Relaxed structures: amorphous SiO2/HfO2 with an oxide layer of 75% Ti and 25% Zr

Each slab has the added oxide between SiO2 below and HfO2 above. Learned potentials melted, quenched and relaxed it. DFT then relaxed only its middle, for up to 12 steps.

A slab (Hf24O112Si24Ti6Zr2), relaxed in r2SCAN:
168
Lattice="10.5 0 0 0 10.5 0 0 0 29" pbc="T T F"
O 6.755 5.609 5.289
O 3.919 6.022 5.279
O 9.316 6.219 5.297
O 10.026 8.776 5.296
O 8.464 3.611 5.464
O 1.366 6.71 5.462
O 8.96 0.891 5.678
Si 8.218 5.173 5.863
Si 10.4 7.28 5.864
O 2.693 2.35 5.976
O 5.055 3.831 6.03
Si 5.292 5.45 5.963
O 0.951 0.298 6.143
Si 9.948 10.167 6.146
Si 2.692 6.386 6.314
Si 8.991 2.382 6.383
Si 4.161 2.634 6.648
O 4.995 1.237 6.671
Si 1.38 1.749 6.742
O 0.071 2.704 6.655
O 3.12 7.67 7.208
O 5.401 6.365 7.33
O 5.299 9.043 7.282
O 2.547 5.173 7.407
O 8.339 5.241 7.482
O 10.437 7.407 7.494
O 9.418 9.768 7.644
O 8.08 2.36 7.737
Si 5.199 0.071 7.797
Si 4.609 7.704 7.865
O 3.86 3.095 8.17
O 1.715 1.569 8.305
O 6.625 0.3 8.504
Si 9.597 8.398 8.494
Si 3.162 4.442 8.735
O 3.906 0.121 8.775
O 8.208 7.57 8.763
Si 8.342 5.941 8.922
Si 7.585 1.529 9.045
Si 2.578 0.726 9.451
O 4.412 5.078 9.538
O 4.931 7.569 9.459
O 9.653 5.463 9.714
O 6.974 5.592 9.726
O 8.953 1.067 9.802
O 2.027 4.553 9.884
O 10.253 8.653 9.884
Si 5.489 6.134 10.053
O 6.821 2.486 10.177
O 1.824 9.999 10.284
O 3.078 1.748 10.575
Si 0.578 9.3 11.085
Si 9.626 5.133 11.299
O 8.803 3.741 11.438
Ti 9.631 1.458 11.451
O 0.737 2.331 11.54
Si 2.125 4.91 11.484
Si 7.379 2.913 11.669
O 5.471 6.226 11.679
Si 2.307 2.178 11.936
O 0.59 5.081 11.94
O 2.894 6.29 11.95
O 8.865 6.345 12.034
O 10.301 10.403 11.955
O 2.882 3.689 12.216
O 0.413 8.063 12.162
O 8.043 1.611 12.375
O 6.45 3.715 12.706
Si 4.289 6.599 12.71
Si 9.468 7.616 12.841
O 8.233 8.644 13.049
O 2.627 1.088 13.084
O 4.705 8.05 13.307
O 4.444 5.579 14.055
O 2.291 8.591 14.06
Ti 6.198 4.821 14.161
O 7.123 6.295 14.232
O 1.363 3.013 14.301
O 9.938 7.178 14.344
Zr 6.682 8.381 14.288
Ti 2.457 1.598 14.869
O 5.514 9.989 14.88
O 1.882 5.764 14.953
Ti 1.248 7.462 14.973
Ti 3.802 8.886 15.069
O 4.001 2.314 15.353
O 9.602 4.886 15.724
O 5.159 7.625 15.79
O 3.191 10.424 15.831
Zr 0.811 3.925 15.892
O 6.126 4.382 15.934
O 6.777 1.816 15.998
Hf 3.716 5.933 16.134
O 7.664 8.29 16.078
Hf 5.074 0.872 16.327
Hf 9.107 6.671 16.345
O 2.732 7.674 16.374
O 1.325 1.832 16.453
O 0.226 7.999 16.497
Si 6.632 3.14 16.927
O 2.385 4.676 17.119
Hf 6.384 7.918 17.667
O 5.267 2.729 17.791
O 7.9 3.422 17.812
O 7.687 6.389 17.816
O 5.43 9.845 17.805
O 4.804 6.444 17.874
O 0.089 3.299 18.052
O 10.247 6.286 18.127
O 0.365 10.063 18.318
Hf 1.271 1.443 18.413
Hf 1.103 8.064 18.4
O 3.196 0.963 18.686
Ti 1.263 4.631 18.848
O 7.987 8.533 19.127
O 2.104 6.278 19.177
O 2.894 8.629 19.199
O 2.303 3.229 19.391
O 8.149 1.216 19.459
Hf 8.937 3.097 19.506
Hf 4.352 9.996 19.531
Hf 4.281 2.88 19.564
Hf 8.854 6.466 19.624
Hf 9.205 10.11 19.636
Hf 3.998 6.631 19.68
O 7.982 4.784 20.04
O 5.344 8.169 20.01
O 0.105 1.384 20.104
O 4.834 4.763 20.059
O 10.451 8.152 20.073
O 5.256 1.238 20.192
O 0.013 4.754 20.172
O 4.053 3.005 21.761
O 9.303 3.01 21.76
O 4.055 6.51 21.764
O 9.306 6.502 21.761
O 4.049 10.004 21.761
O 9.3 10.009 21.758
O 1.328 3.005 21.956
O 6.578 3.006 21.955
O 1.333 6.504 21.955
O 6.58 6.503 21.957
O 1.324 10.004 21.954
O 6.574 10.005 21.957
Hf 0.21 1.255 22.242
Hf 5.46 1.255 22.244
Hf 0.212 4.755 22.245
Hf 5.464 4.754 22.245
Hf 0.213 8.253 22.241
Hf 5.461 8.253 22.246
Hf 2.795 3.002 23.345
Hf 8.047 3.005 23.344
Hf 2.799 6.503 23.346
Hf 8.049 6.503 23.345
Hf 2.795 10.003 23.343
Hf 8.045 10.005 23.343
O 4.087 1.254 23.713
O 9.337 1.257 23.711
O 4.09 4.752 23.714
O 9.341 4.754 23.716
O 4.09 8.255 23.718
O 9.339 8.257 23.709
O 1.646 1.252 23.771
O 6.897 1.256 23.772
O 1.649 4.755 23.774
O 6.9 4.754 23.774
O 1.648 8.252 23.77
O 6.899 8.253 23.771

A slab (Hf24O112Si24Ti6Zr2), relaxed in r2SCAN:
168
Lattice="10.5 0 0 0 10.5 0 0 0 29" pbc="T T F"
O 10.09 9.16 5.208
O 9.346 1.275 5.292
O 10.116 6.56 5.278
O 9.196 4.045 5.424
O 2.081 8.043 5.518
Si 0.441 7.893 5.789
O 7.469 5.895 5.958
Si 9.2 10.285 5.984
Si 9.087 5.543 6.069
O 4.703 9.292 6.108
O 7.614 9.796 6.08
Si 9.341 2.633 6.213
O 5.853 1.203 6.274
O 4.55 5.86 6.265
Si 3.198 8.731 6.59
Si 6.062 10.117 6.62
O 5.995 3.833 6.735
Si 6.083 5.442 6.731
O 0.166 2.857 7.115
Si 6.465 2.39 7.217
O 8.076 2.392 7.193
O 2.293 9.936 7.184
O 0.282 7.858 7.431
O 10.027 10.475 7.389
O 1.754 5.787 7.532
Si 3.392 6.002 7.466
O 9.614 5.577 7.646
O 3.493 7.612 7.742
Si 1.002 10.329 8.084
O 6.267 6.156 8.174
Si 0.398 6.431 8.241
O 6.15 9.936 8.236
O 3.85 4.76 8.436
O 1.461 1.271 8.665
O 6.029 2.026 8.735
Si 0.568 2.601 8.657
O 1.447 3.793 9.218
Si 6.171 0.549 9.434
O 0.865 9.387 9.372
O 9.697 2.347 9.491
Si 2.953 4.147 9.668
Si 6.846 6.635 9.659
O 8.388 7.19 9.741
O 0.382 6.502 9.819
O 7.637 0.596 10.184
O 4.865 0.172 10.33
O 3.596 2.85 10.407
O 6.036 7.8 10.5
Si 8.989 1.424 10.631
O 6.687 5.276 10.572
Si 9.678 7.072 10.777
O 2.737 5.224 10.855
Si 0.691 9.705 10.938
O 10.166 0.447 11.199
O 2.234 10.053 11.428
O 10.33 8.407 11.461
Si 3.848 10.351 11.582
O 8.567 2.497 11.77
O 9.276 6.011 11.897
Si 4.004 2.787 11.994
Si 6.015 5.075 12.032
O 5.407 3.587 12.116
Si 5.672 7.931 12.111
O 0.626 4.066 12.293
Si 2.057 4.829 12.295
O 4.47 9.024 12.293
O 5.15 6.389 12.438
O 4.01 1.234 12.462
Zr 9.205 4.138 12.601
O 3.02 3.669 12.937
O 7.199 5.009 13.149
O 1.968 6.229 13.052
O 6.854 8.35 13.151
O 1.164 8.581 14.21
O 8.584 3.507 14.534
O 7.939 0.25 14.715
Ti 1.942 7.034 14.669
Ti 7.408 4.971 14.996
Hf 7.672 8.752 14.969
O 3.677 6.287 15.1
O 10.446 0.929 15.244
O 7.871 6.615 15.213
Ti 8.849 1.658 15.348
O 2.861 0.182 15.397
O 0.751 5.854 15.438
Hf 1.044 9.841 15.724
O 5.869 4.472 15.895
O 5.758 1.705 16.071
O 6.037 8.988 16.087
Zr 4.569 0.143 16.232
O 10.394 3.4 16.242
O 9.504 8.807 16.186
Si 0.932 4.607 16.425
Ti 4.212 5.269 16.385
O 2.358 8.172 16.478
O 2.512 4.242 16.691
O 8.258 1.941 17.13
Hf 6.233 2.889 17.562
O 4.735 6.55 17.619
O 3.865 1.46 17.825
O 7.796 4.287 17.934
O 0.392 5.003 17.938
O 7.752 7.104 17.921
O 1.083 10.043 17.852
O 4.297 9.432 18.017
O 4.502 3.98 18.111
O 7.682 9.648 18.107
Hf 9.618 3.234 18.172
Hf 6.071 8.258 18.223
Hf 9.333 8.363 18.183
O 1.066 2.341 18.323
O 0.705 7.605 18.349
Ti 2.354 8.406 18.265
Ti 2.798 2.908 18.567
O 6.175 1.586 19.143
O 2.748 6.895 19.418
Hf 4.308 0.364 19.535
Hf 0.864 0.64 19.53
O 9.475 1.647 19.501
Hf 4.449 5.57 19.509
Hf 7.761 5.68 19.503
Hf 7.833 0.46 19.556
Hf 0.751 6.007 19.609
O 6.013 6.921 19.767
O 9.419 6.897 19.796
O 2.597 4.351 19.879
O 2.553 9.646 19.935
O 9.638 9.663 19.886
O 2.734 1.692 20.001
O 6.124 4.394 20.037
O 9.566 4.364 19.967
O 6.016 9.619 19.986
O 0.826 0.26 21.632
O 4.338 0.255 21.637
O 7.838 0.26 21.634
O 0.821 5.508 21.629
O 4.337 5.505 21.631
O 7.826 5.51 21.632
O 0.827 2.984 21.823
O 4.33 2.979 21.821
O 7.827 2.983 21.825
O 0.832 8.235 21.819
O 4.335 8.232 21.824
O 7.833 8.233 21.829
Hf 2.578 4.098 22.11
Hf 6.079 4.102 22.115
Hf 9.576 4.103 22.113
Hf 2.583 9.351 22.116
Hf 6.086 9.35 22.118
Hf 9.583 9.355 22.116
Hf 0.827 1.518 23.214
Hf 4.331 1.517 23.216
Hf 7.83 1.517 23.216
Hf 0.829 6.768 23.209
Hf 4.332 6.764 23.213
Hf 7.832 6.765 23.217
O 2.58 0.226 23.583
O 6.087 0.227 23.587
O 9.583 0.226 23.59
O 2.579 2.667 23.641
O 6.076 2.668 23.645
O 9.578 2.669 23.643
O 2.579 5.475 23.575
O 6.081 5.475 23.589
O 9.576 5.476 23.585
O 2.58 7.915 23.641
O 6.08 7.917 23.646
O 9.585 7.918 23.643

A slab (Hf24O112Si24Ti6Zr2), relaxed in r2SCAN:
168
Lattice="10.5 0 0 0 10.5 0 0 0 29" pbc="T T F"
O 8.869 8.301 5.327
O 10.175 5.834 5.448
O 0.759 0.532 5.585
O 0.396 3.266 5.63
O 6.502 7.397 5.574
O 6.655 10.052 5.577
O 6.299 2.237 5.714
O 8.28 4 5.729
O 0.887 8.255 5.889
Si 10.03 7.358 6.015
Si 7.415 8.677 5.972
Si 9.808 4.388 6.123
O 5.803 4.938 6.126
Si 6.811 3.659 6.32
Si 0.844 1.93 6.435
Si 6.358 0.833 6.558
Si 0.954 9.727 6.57
Si 6.037 6.415 6.77
O 2.39 1.992 6.998
O 2.43 9.941 7.238
O 4.859 0.7 7.274
O 4.779 7.23 7.411
O 7.738 0.859 7.457
O 10.222 1.77 7.635
O 9.678 7.114 7.578
O 7.6 8.695 7.614
O 10.159 9.803 7.592
Si 3.263 0.778 7.709
O 9.866 4.404 7.738
O 6.827 3.411 7.917
O 7.197 6.24 7.928
Si 9.21 0.554 8.104
Si 8.287 7.394 8.347
O 2.878 5.903 8.479
O 4.265 3.652 8.736
Si 3.914 7.117 8.755
O 1.567 3.59 8.862
Si 0.005 4.002 9.137
O 2.981 8.35 9.138
Si 5.883 3.565 9.213
Si 2.894 4.426 9.223
O 3.165 0.947 9.347
O 9.015 0.004 9.632
O 0.543 8.735 9.769
O 8.578 7.842 9.855
O 9.642 2.908 9.974
O 0.144 5.372 10.046
O 4.971 7.109 9.973
O 6.408 2.315 10.1
O 6.158 4.895 10.096
Si 9.556 9.086 10.28
Si 1.994 8.505 10.393
O 0.878 1.152 10.681
Si 2.45 0.802 10.812
O 2.573 4.725 10.899
Si 5.748 6.168 11.012
Si 1.197 5.692 11.224
Si 10.151 2.025 11.281
O 1.927 7.164 11.328
O 2.518 9.737 11.283
Si 6.454 2.532 11.719
O 5.079 3.317 11.948
O 6.982 6.711 11.887
O 9.702 9.128 11.886
O 9.053 1.083 12.039
O 3.036 1.646 12.067
O 0.129 3.125 12.344
O 7.691 3.433 12.294
O 4.717 5.982 12.278
O 6.222 1.104 12.415
O 0.393 5.72 12.628
Si 9.003 10.182 12.914
Hf 3.942 4.317 13.098
Zr 9.211 4.254 13.277
O 7.568 9.507 13.251
Ti 6.465 6.295 13.671
Ti 6.132 10.496 13.809
Ti 3.223 1.27 13.889
O 2.282 4.878 14.149
Ti 1.673 6.519 14.08
O 4.29 10.337 14.101
O 8.067 5.697 14.168
O 9.76 10.459 14.306
O 5.361 4.908 14.425
O 1.608 1.361 14.592
O 4.03 2.794 14.589
O 5.772 7.58 14.787
O 9.319 3.157 14.943
O 3.133 7.319 14.866
O 6.8 1.024 15.08
O 0.314 6.814 15.141
Zr 10.362 1.372 15.542
Si 4.48 7.397 15.794
Hf 4.999 3.821 16.183
O 6.869 3.447 16.354
Ti 8.755 3.825 16.768
O 4.644 6.009 16.764
O 4.408 8.64 16.8
Ti 6.69 1.248 16.893
Hf 10.043 7.205 16.92
O 9.052 8.875 16.888
O 4.82 1.743 17.014
O 0.135 3.638 17.049
O 0.816 0.71 17.105
O 8.679 5.736 17.067
O 8.621 1.622 17.214
O 6.614 10.028 17.4
O 1.12 6.238 17.867
O 4.558 3.948 18.192
O 8.353 3.785 18.576
Hf 4.993 9.109 18.619
Hf 8.154 9.053 18.643
O 6.542 7.433 18.708
Hf 1.065 3.964 18.777
O 1.305 9.028 18.811
Hf 1.245 0.586 18.933
O 6.519 1.897 18.933
O 2.447 2.416 18.893
Hf 4.753 5.84 18.946
Hf 4.476 2.016 18.996
O 9.365 7.471 19.007
O 3.562 0.059 19.224
Hf 8.218 5.781 19.158
O 3.688 7.614 19.194
Hf 8.544 1.867 19.31
O 10.479 2.361 19.418
Hf 1.708 7.249 19.418
O 9.571 10.423 19.486
O 2.824 5.191 19.667
O 6.423 5.036 19.752
O 10.116 5.059 19.771
O 6.549 9.874 19.779
O 1.248 1.067 21.305
O 4.752 1.062 21.305
O 8.256 1.065 21.309
O 1.252 6.317 21.317
O 4.754 6.312 21.314
O 8.259 6.314 21.313
O 1.255 3.79 21.513
O 4.752 3.786 21.503
O 8.257 3.788 21.508
O 1.256 9.037 21.505
O 4.757 9.035 21.499
O 8.26 9.037 21.503
Hf 3.005 4.904 21.801
Hf 6.504 4.903 21.794
Hf 10.006 4.906 21.802
Hf 3.006 10.152 21.785
Hf 6.508 10.153 21.788
Hf 10.007 10.156 21.791
Hf 1.254 2.314 22.895
Hf 4.753 2.314 22.89
Hf 8.254 2.317 22.895
Hf 1.257 7.571 22.9
Hf 4.758 7.568 22.895
Hf 8.259 7.569 22.896
O 3.002 1.021 23.256
O 6.504 1.021 23.261
O 10.004 1.024 23.266
O 3.006 3.463 23.328
O 6.501 3.463 23.318
O 10.004 3.465 23.328
O 3.006 6.275 23.271
O 6.509 6.273 23.266
O 10.006 6.276 23.275
O 3.01 8.718 23.319
O 6.508 8.715 23.317
O 10.008 8.72 23.323

A slab (Hf24O112Si24Ti6Zr2), relaxed in r2SCAN:
168
Lattice="10.5 0 0 0 10.5 0 0 0 29" pbc="T T F"
O 4.819 0.511 5.392
O 5.513 8.206 5.544
O 2.461 5.691 5.555
O 10.147 10.12 5.632
O 2.208 0.648 5.72
O 3.628 3.132 5.746
O 5.112 5.533 5.732
O 7.657 6.452 5.697
O 1.726 8.403 5.659
O 7.354 10.024 5.66
O 10.402 6.494 5.926
Si 5.764 9.775 5.987
Si 3.611 1.467 6.068
Si 6.106 6.777 6.136
Si 1.202 9.896 6.138
Si 3.704 4.766 6.158
Si 1.471 6.856 6.193
Si 8.765 9.824 6.476
Si 8.962 6.721 6.668
O 8.879 8.307 7.072
O 5.441 9.821 7.594
O 8.666 0.412 7.666
O 3.866 1.414 7.669
O 6.324 6.992 7.741
O 1.096 9.805 7.743
O 8.414 3.063 7.814
O 3.632 4.993 7.779
O 1.766 6.825 7.802
O 8.94 5.704 7.947
Si 5.03 0.634 8.486
O 6.371 1.542 8.536
Si 7.987 1.631 8.463
Si 3.048 6.274 8.624
Si 8.961 4.293 8.744
O 4.09 7.516 8.822
O 0.04 3.918 9.104
Si 5.618 7.112 9.173
O 0.451 1.363 9.276
Si 0.877 10.291 9.262
O 4.716 0.299 10.001
O 8.363 1.41 10.03
O 10.373 9.229 9.982
Si 0.498 2.752 10.115
O 8.204 4.501 10.142
O 2.802 5.683 10.115
O 5.438 5.725 10.055
O 6.372 8.192 10.091
O 2.219 10.274 10.136
O 1.938 3.014 10.76
Si 3.511 0.037 11.02
Si 4.144 5.41 11.013
O 9.964 2.769 11.397
Si 8.953 1.48 11.536
Si 7.113 8.021 11.531
Si 9.9 9.3 11.546
O 4.161 3.916 11.631
Si 8.377 5.114 11.638
O 7.777 6.589 11.603
O 8.299 9.079 11.662
O 3.777 9.182 11.815
O 10.05 0.355 11.925
O 3.442 1.312 12.033
Si 2.964 2.868 12.003
O 4.113 6.491 12.218
O 9.848 5.211 12.298
O 7.746 1.398 12.601
O 7.403 4.226 12.582
O 0.255 8.425 12.587
Si 4.405 8.002 12.693
O 6.014 8.223 12.71
O 2.279 3.312 13.419
Hf 0.342 4.171 13.691
O 10.333 2.268 13.949
O 1.487 6.009 14.026
O 3.641 8.151 14.113
Ti 6.976 1.17 14.244
Si 7.303 4.149 14.19
Ti 0.377 7.467 14.169
O 6.37 2.866 14.567
O 9.301 6.949 14.73
O 5.701 10.434 14.706
O 6.679 5.506 14.832
O 8.811 4.096 14.868
O 3.163 1.093 15.221
Zr 3.992 9.847 15.423
O 8.265 1.075 15.456
Ti 9.73 2.196 15.611
O 3.721 4.717 15.62
Zr 2.981 6.535 15.56
Hf 2.769 2.96 15.724
O 0.884 3.962 15.699
O 1.262 7.944 15.728
Ti 7.986 6.254 15.895
O 0.511 1.034 16.211
O 4.285 7.891 16.414
O 7.1 7.613 16.56
O 4.516 2.651 17.417
O 7.63 5.253 17.439
O 9.985 6.184 17.448
O 4.467 10.081 17.408
O 9.757 2.882 17.496
O 2.183 6.177 17.517
O 1.959 2.828 17.587
O 9.864 9.521 17.608
O 7.058 2.585 17.709
Ti 5.67 8.114 17.726
O 1.842 9.668 17.687
O 6.867 9.742 17.843
Ti 0.495 0.543 17.934
Hf 0.552 4.426 17.874
Hf 0.631 7.899 17.868
Hf 5.84 4.303 17.962
O 5.163 6.205 17.98
Hf 5.838 0.997 18.101
Hf 8.502 2.675 19.139
Hf 8.492 6.122 19.139
Hf 8.422 9.537 19.125
O 9.573 0.876 19.19
Hf 3.186 2.698 19.159
Hf 3.434 6.24 19.182
O 4.396 8.133 19.245
Hf 3.204 9.777 19.154
O 4.354 4.354 19.387
O 9.646 4.438 19.42
O 9.646 7.823 19.361
O 1.784 0.946 19.514
O 4.378 0.992 19.498
O 7.101 7.779 19.475
O 1.876 7.861 19.547
O 7.038 4.37 19.641
O 1.823 4.453 19.551
O 7.115 0.952 19.673
O 2.972 2.652 21.244
O 2.967 6.151 21.244
O 2.973 9.665 21.245
O 8.225 2.652 21.262
O 8.22 6.156 21.262
O 8.229 9.662 21.263
O 0.442 2.652 21.449
O 0.44 6.151 21.445
O 5.694 6.156 21.448
O 5.699 2.654 21.454
O 0.445 9.654 21.45
O 5.7 9.657 21.454
Hf 1.56 0.904 21.731
Hf 6.814 0.905 21.748
Hf 1.556 4.402 21.728
Hf 6.81 4.405 21.744
Hf 1.554 7.903 21.727
Hf 6.809 7.905 21.745
Hf 9.476 2.65 22.845
Hf 4.219 2.654 22.835
Hf 4.218 6.154 22.833
Hf 9.474 6.15 22.844
Hf 4.222 9.657 22.833
Hf 9.479 9.652 22.845
O 2.928 0.909 23.206
O 8.183 0.904 23.224
O 2.925 4.405 23.201
O 8.178 4.403 23.218
O 2.925 7.906 23.196
O 8.179 7.905 23.218
O 0.126 0.901 23.265
O 5.369 0.904 23.267
O 0.121 4.401 23.263
O 5.365 4.407 23.262
O 0.122 7.899 23.26
O 5.364 7.904 23.264

A slab (Hf24O112Si24Ti6Zr2), relaxed in r2SCAN:
168
Lattice="10.5 0 0 0 10.5 0 0 0 29" pbc="T T F"
O 3.032 5.545 5.238
O 3.666 2.724 5.315
O 1.016 7.548 5.272
O 8.821 7.913 5.539
O 10.329 9.98 5.463
O 4.324 0.111 5.699
O 6.169 8.656 5.663
O 1.853 0.997 5.846
O 6.963 6.157 5.903
Si 2.386 6.914 5.92
O 3.54 8.05 5.901
Si 10.304 8.427 5.941
O 9.912 2.078 5.959
Si 3.625 4.202 6.004
Si 3.38 1.358 6.166
Si 7.364 7.682 6.206
Si 4.714 9.126 6.244
Si 0.332 0.782 6.282
O 7.902 3.769 6.391
O 5.187 4.408 6.372
O 10.488 4.592 6.683
Si 6.7 4.818 6.749
Si 9.413 3.357 6.827
O 2.556 3.998 7.228
O 1.871 6.428 7.404
Si 1.29 4.928 7.639
O 10.494 8.426 7.571
O 3.558 1.579 7.773
O 7.48 7.823 7.806
O 4.841 9.188 7.845
O 0.295 0.471 7.885
O 9.469 2.91 8.387
O 6.757 5.049 8.36
Si 10.331 9.633 8.661
O 4.723 3.605 8.987
Si 4.111 2.087 9.185
O 0.825 4.578 9.152
O 8.844 9.608 9.233
O 4.424 6.211 9.331
Si 7.731 8.437 9.273
Si 5.476 4.959 9.381
Si 5.04 9.67 9.372
O 5.019 0.782 9.618
Si 10.1 3.644 9.711
O 6.477 9.196 9.905
O 0.892 9.44 9.871
O 4.009 8.731 10.18
O 3.013 2.22 10.347
O 8.085 7.221 10.272
O 9.067 4.572 10.549
Si 3.741 7.154 10.507
O 2.1 7.221 10.699
O 0.059 2.511 10.759
O 6.228 4.883 10.806
Ti 7.801 5.693 11.162
Si 1.368 8.611 11.176
Si 2.969 2.752 11.875
O 2.75 4.333 11.937
O 4.285 6.575 11.896
O 0.061 8.299 12.092
O 2.324 9.515 12.168
Si 0.196 2.102 12.319
O 9.924 0.702 12.576
O 1.791 1.914 12.631
O 4.372 2.42 12.659
O 7.39 6.096 12.919
O 4.838 9.029 12.921
O 6.713 0.746 13.027
O 10.208 3.294 13.321
Zr 3.177 5.711 13.348
Ti 9.845 9.504 13.263
O 8.156 8.88 13.442
Si 3.277 9.033 13.412
Ti 5.887 2.21 13.595
Ti 6.464 9.524 13.568
O 6.996 3.646 13.716
O 2.731 7.578 13.853
Si 6.749 5.201 14.079
O 5.098 5.298 14.425
O 1.704 4.723 14.46
Si 0.451 3.739 14.725
O 3.221 10.084 14.699
O 0.26 9.709 14.816
O 5.497 1.816 15.344
O 6.003 9.51 15.307
O 0.849 2.303 15.442
O 7.468 5.665 15.472
Zr 1.485 0.469 15.711
O 9.777 4.379 15.699
Ti 4.875 0.275 16.017
Si 8.931 5.656 16.227
Ti 4.496 5.212 16.34
O 9.871 6.95 16.291
O 3.55 6.679 16.444
O 3.259 0.983 16.681
O 3.465 3.903 16.826
O 0.951 0.543 17.725
O 5.558 0.324 17.768
O 5.527 5.546 17.845
O 8.399 5.714 17.831
O 8.519 0.625 18.149
O 1.459 5.997 18.142
O 1.507 8.521 18.074
Hf 3.184 2.313 18.176
O 8.476 3.119 18.209
O 1.339 3.155 18.307
Hf 3.1 7.247 18.329
Hf 10.314 7.245 18.26
O 5.011 8.221 18.265
O 8.438 8.305 18.269
O 5.127 2.89 18.407
Hf 10.149 1.924 18.546
Hf 6.769 7.171 18.537
Hf 6.856 1.828 18.587
O 3.262 0.553 19.404
Hf 4.978 9.815 19.6
Hf 1.491 9.921 19.585
Hf 5.065 4.52 19.672
Hf 8.513 4.579 19.66
Hf 1.475 4.668 19.659
O 3.419 5.789 19.688
Hf 8.527 9.793 19.674
O 10.143 5.817 19.779
O 6.713 0.507 20.034
O 10.295 0.588 20.017
O 6.808 5.807 19.975
O 10.297 8.559 20.037
O 3.235 3.336 20.09
O 6.738 8.513 20.12
O 3.199 8.592 20.087
O 6.825 3.257 20.157
O 10.194 3.3 20.153
O 1.497 4.442 21.784
O 5.006 4.442 21.78
O 8.502 4.441 21.783
O 1.5 9.695 21.783
O 5.007 9.697 21.778
O 8.51 9.691 21.787
O 1.501 1.918 21.972
O 5.004 1.92 21.973
O 8.501 1.913 21.973
O 1.505 7.17 21.975
O 5.009 7.172 21.963
O 8.511 7.167 21.975
Hf 3.251 3.038 22.265
Hf 6.755 3.038 22.267
Hf 10.25 3.037 22.265
Hf 3.258 8.289 22.261
Hf 6.761 8.29 22.262
Hf 10.258 8.29 22.273
Hf 1.503 0.453 23.364
Hf 5.005 0.455 23.362
Hf 8.503 0.453 23.368
Hf 1.502 5.704 23.364
Hf 5.005 5.707 23.357
Hf 8.504 5.702 23.365
O 3.253 4.417 23.729
O 6.755 4.416 23.735
O 10.252 4.413 23.735
O 3.259 9.665 23.729
O 6.755 9.666 23.731
O 10.258 9.664 23.744
O 3.252 1.606 23.792
O 6.753 1.607 23.797
O 10.252 1.605 23.793
O 3.258 6.856 23.786
O 6.753 6.857 23.787
O 10.255 6.855 23.8
